Relaxed structures from a DFT study of N on O's site in amorphous In-Ga oxide (In:Ga = 2:1)

They can include metastable forms and reference structures, such as a clean host or a free molecule. Learned potentials proposed many of the starting structures, and made any amorphous part.

A periodic cell (Ga24In48NO107, charge -1), relaxed in HSE06:
180
Lattice="13.1454 0 0 0 13.1454 0 0 0 13.1454" pbc="T T T"
Ga 4.802 2.748 0.029
In 7.583 0.87 0.161
Ga 10.792 2.625 0.19
O 11.853 5.96 0.343
O 4.686 6.567 0.408
O 9.618 8.184 0.537
O 3.329 11.765 0.499
In 12.094 12.706 0.641
O 11.247 10.751 0.657
O 7.101 5.354 0.84
O 2.353 8.685 0.807
O 8.963 12.671 0.835
O 5.897 12.807 0.761
O 1.498 5.688 0.872
O 7.19 9.869 0.926
O 0.662 0.905 1.024
O 3.774 1.279 0.963
O 9.071 2.223 1.002
O 6.359 2.392 1.002
In 7.721 7.43 1.087
In 9.177 10.613 1.064
O 3.835 3.952 1.228
In 13.054 4.491 1.442
Ga 12.549 9.785 1.722
In 5.485 11.034 1.687
O 0.996 10.903 1.796
In 10.828 6.867 1.877
In 2.343 13.021 1.886
O 11.498 3.04 1.964
In 7.92 3.767 2.026
O 12.768 7.942 2.093
In 5.287 5.646 2.235
In 5.338 1.126 2.486
O 4.413 9.476 2.461
O 11.463 0.048 2.587
In 9.286 0.683 2.604
O 9.291 5.456 2.574
Ga 2.941 3.701 2.804
O 6.619 7.275 2.775
In 2.378 9.56 2.802
In 12.918 1.665 2.902
O 1.151 3.354 2.887
O 9.287 11.248 3.057
O 4.098 12.542 3.127
O 6.219 4.059 3.211
O 12.166 5.534 3.181
O 9.933 8.043 3.338
O 7.148 0.763 3.394
O 11.871 10.184 3.455
O 9.008 2.732 3.63
O 3.685 5.189 3.622
Ga 0.227 6.907 3.73
O 1.418 0.457 3.751
O 3.947 2.354 3.771
In 10.577 4.095 3.782
O 6.262 11.053 3.754
O 1.831 7.922 3.911
Ga 10.934 11.764 3.969
In 5.66 8.768 4.058
In 8.53 6.836 4.345
O 9.691 0.187 4.647
O 12.054 2.603 4.62
Ga 10.903 8.932 4.645
O 1.569 10.651 4.564
Ga 4.681 11.603 4.635
In 8.121 10.743 4.692
O 1.249 5.679 4.828
O 7.575 8.705 4.923
In 5.201 3.834 4.982
O 4.688 7.216 4.968
Ga 0.832 12.257 4.954
In 8.005 1.548 5.132
Ga 2.947 6.518 5.056
O 12.405 7.812 5.14
O 4.297 9.956 5.271
O 12.197 12.499 5.256
In 3.047 1.289 5.359
In 0.368 3.933 5.393
O 9.818 5.279 5.391
O 7.114 5.765 5.388
O 10.206 10.55 5.41
In 0.989 9.04 5.765
In 11.138 1.089 5.968
O 4.219 12.733 6.011
O 6.838 3.034 6.065
O 9.836 7.969 6.078
O 1.826 2.802 6.322
O 4.091 5.203 6.285
Ga 5.702 6.42 6.397
O 1.65 13.09 6.431
O 2.428 7.748 6.543
O 4.447 2.354 6.585
O 9.52 2.378 6.613
In 11.203 6.49 6.633
In 8.24 4.467 6.714
O 7.485 10.696 6.671
O 12.257 4.72 6.8
O 7.285 0.536 6.915
In 3.953 9.107 7.135
O 12.645 9.962 7.057
In 8.291 8.821 7.248
O 5.861 8.082 7.266
In 10.897 11.081 7.319
Ga 3.091 12.068 7.442
O 12.324 1.899 7.477
O 2.14 10.43 7.506
O 10.258 13.025 7.619
Ga 6.028 2.015 7.676
In 3.255 3.914 7.666
O 6.471 5.33 7.784
In 6.448 11.976 7.848
Ga 8.908 1.2 8.003
In 1.02 1.353 7.997
O 4.58 11.093 8.185
In 11.278 3.56 8.256
O 9.524 4.755 8.357
Ga 0.638 10.038 8.528
O 9.548 10.097 8.528
O 11.248 6.892 8.594
O 7.585 2.359 8.709
O 2.542 0.056 8.85
O 8.094 7.508 8.905
O 5.413 0.642 8.963
O 4.857 3.282 8.994
O 2.17 5.357 8.959
O 2.128 2.74 9.079
O 3.867 8.543 9.204
In 6.024 7.766 9.319
O 0.682 8.4 9.343
O 10.087 1.985 9.428
Ga 5.965 4.691 9.424
Ga 8.855 5.978 9.623
O 12.976 11.255 9.593
O 7.688 12.224 9.558
In 2.387 7.238 9.735
O 12.504 4.001 9.89
Ga 12.217 7.568 9.898
In 3.753 1.669 10.041
Ga 1.176 4.182 9.977
O 6.335 9.693 9.988
Ga 9.028 11.005 10.036
O 0.102 1.05 10.289
O 5.145 6.195 10.254
In 4.34 10.41 10.281
Ga 6.425 0.204 10.499
In 11.224 0.639 10.473
N 7.526 4.806 10.491
In 1.352 12.453 10.504
In 8.532 2.989 10.565
O 10.512 11.89 10.74
O 11.162 8.749 10.9
O 2.395 10.69 10.906
O 9.923 6.418 11.079
O 13.095 6.443 11.101
O 7.774 1.17 11.324
O 5.266 12.081 11.298
In 11.988 10.511 11.472
O 2.555 0.696 11.614
O 1.919 3.699 11.598
In 11.564 5.013 11.582
O 8.803 9.921 11.582
O 5.061 1.466 11.72
O 2.609 7.066 11.807
Ga 9.586 8.123 11.753
O 10.056 3.595 11.931
O 4.803 4.16 11.989
In 6.76 9.563 12.004
In 6.328 5.642 12.061
O 7.415 7.559 12.147
In 0.851 1.939 12.198
O 4.699 9.403 12.275
O 0.21 11.93 12.282
O 11.301 1 12.553
In 3.053 5.122 12.707
Ga 4.281 13.09 12.651
O 12.61 3.383 12.805
O 0.011 9.258 12.843
In 1.793 10.472 12.91
In 0.547 7.271 13.047
Ga 3.768 8.036 12.999
